Relaxed point defects in Hf5Si3 (I4/mcm)

Each is one defect in a periodic cell, named by the atoms that it adds and removes. Nearby atoms may have rearranged, and its site needn't be the most stable one. Unless it was free, the lattice is the bulk crystal's, which may come from another functional.

One Hf vacancy (Hf39Si24), relaxed in r2SCAN:
63
Lattice="-6.8707 -6.8707 0 6.8707 -6.8707 0 0 0 12.367" pbc="T T T"
Si 0.885 -11.154 0
Si -0.895 -9.422 0
Si -4.284 -7.756 0
Si 2.552 -7.765 0
Hf 0 -6.871 0
Si -2.552 -5.976 0
Si 4.284 -5.986 0
Si 0.895 -4.319 0
Hf -3.435 -3.435 0
Hf 3.435 -3.435 0
Si -0.885 -2.587 0
Hf -1.098 -11.509 1.814
Hf 1.121 -9.179 1.839
Hf -2.308 -7.991 1.839
Hf 4.639 -7.968 1.814
Hf -4.639 -5.773 1.814
Hf 2.308 -5.75 1.839
Hf -1.121 -4.563 1.839
Hf 1.098 -2.232 1.814
Si 0 -6.871 3.084
Si -3.435 -3.435 3.069
Si 3.435 -3.435 3.069
Si 0 0 3.251
Hf 1.137 -11.419 4.339
Hf -1.124 -9.179 4.338
Hf -4.548 -8.007 4.339
Hf 2.308 -7.995 4.338
Hf -2.308 -5.747 4.338
Hf 4.548 -5.734 4.339
Hf 1.124 -4.562 4.338
Hf -1.137 -2.322 4.339
Si -0.893 -11.193 6.183
Si 0.896 -9.409 6.183
Si -2.538 -7.766 6.183
Si 4.323 -7.764 6.183
Hf 0 -6.871 6.183
Si -4.323 -5.977 6.183
Si 2.538 -5.975 6.183
Si -0.896 -4.333 6.183
Hf -3.435 -3.435 6.183
Hf 3.435 -3.435 6.183
Si 0.893 -2.548 6.183
Hf 0 0 6.183
Hf 1.137 -11.419 8.028
Hf -1.124 -9.179 8.029
Hf -4.548 -8.007 8.028
Hf 2.308 -7.995 8.029
Hf -2.308 -5.747 8.029
Hf 4.548 -5.734 8.028
Hf 1.124 -4.562 8.029
Hf -1.137 -2.322 8.028
Si 0 0 9.116
Si 0 -6.871 9.283
Si -3.435 -3.435 9.298
Si 3.435 -3.435 9.298
Hf 1.121 -9.179 10.528
Hf -2.308 -7.991 10.528
Hf 2.308 -5.75 10.528
Hf -1.121 -4.563 10.528
Hf -1.098 -11.509 10.553
Hf 4.639 -7.968 10.553
Hf -4.639 -5.773 10.553
Hf 1.098 -2.232 10.553

One Si vacancy (Hf40Si23), relaxed in r2SCAN:
63
Lattice="-6.8707 -6.8707 0 6.8707 -6.8707 0 0 0 12.367" pbc="T T T"
Si 0.892 -11.194 0
Hf -3.433 -10.293 0
Hf 3.396 -10.244 0
Si -0.888 -9.414 0
Si -4.321 -7.757 0
Hf -6.858 -6.868 0
Hf 0.062 -6.91 0
Si 4.348 -5.958 0
Si -2.512 -5.947 0
Si 0.9 -4.36 0
Si -0.924 -2.535 0
Hf -2.288 -7.98 1.836
Hf 4.552 -7.951 1.844
Hf 2.355 -5.754 1.844
Hf -4.545 -5.723 1.836
Hf -1.126 -4.561 1.842
Hf 1.116 -2.319 1.829
Hf -1.111 -11.417 1.853
Hf 1.05 -9.256 1.911
Si -0.005 -6.871 3.088
Si -3.436 -3.44 3.088
Si 3.429 -3.434 3.083
Si 0.001 -0.007 3.083
Hf 1.123 -11.43 4.342
Hf -1.124 -9.183 4.342
Hf -4.562 -7.997 4.337
Hf 2.317 -7.989 4.313
Hf 4.553 -5.753 4.326
Hf -2.309 -5.744 4.335
Hf 1.125 -4.563 4.333
Hf -1.128 -2.311 4.333
Si -0.898 -11.204 6.183
Si 0.897 -9.409 6.183
Si -2.543 -7.759 6.183
Si 4.325 -7.761 6.183
Hf 0.005 -6.867 6.183
Si -4.324 -5.978 6.183
Si 2.545 -5.981 6.183
Si -0.891 -4.326 6.183
Hf -3.431 -3.43 6.183
Hf 3.435 -3.435 6.183
Si 0.89 -2.545 6.183
Hf 0 0 6.183
Hf 1.123 -11.43 8.025
Hf -1.124 -9.183 8.025
Hf -4.562 -7.997 8.03
Hf 4.553 -5.753 8.041
Hf -2.309 -5.744 8.032
Hf 1.125 -4.563 8.034
Hf -1.128 -2.311 8.034
Hf 2.317 -7.989 8.054
Si -0.005 -6.871 9.279
Si -3.436 -3.44 9.279
Si 3.429 -3.434 9.284
Si 0.001 -0.007 9.284
Hf -1.111 -11.417 10.514
Hf 1.05 -9.256 10.456
Hf -2.288 -7.98 10.531
Hf 4.552 -7.951 10.523
Hf 2.355 -5.754 10.523
Hf -4.545 -5.723 10.531
Hf -1.126 -4.561 10.525
Hf 1.116 -2.319 10.538
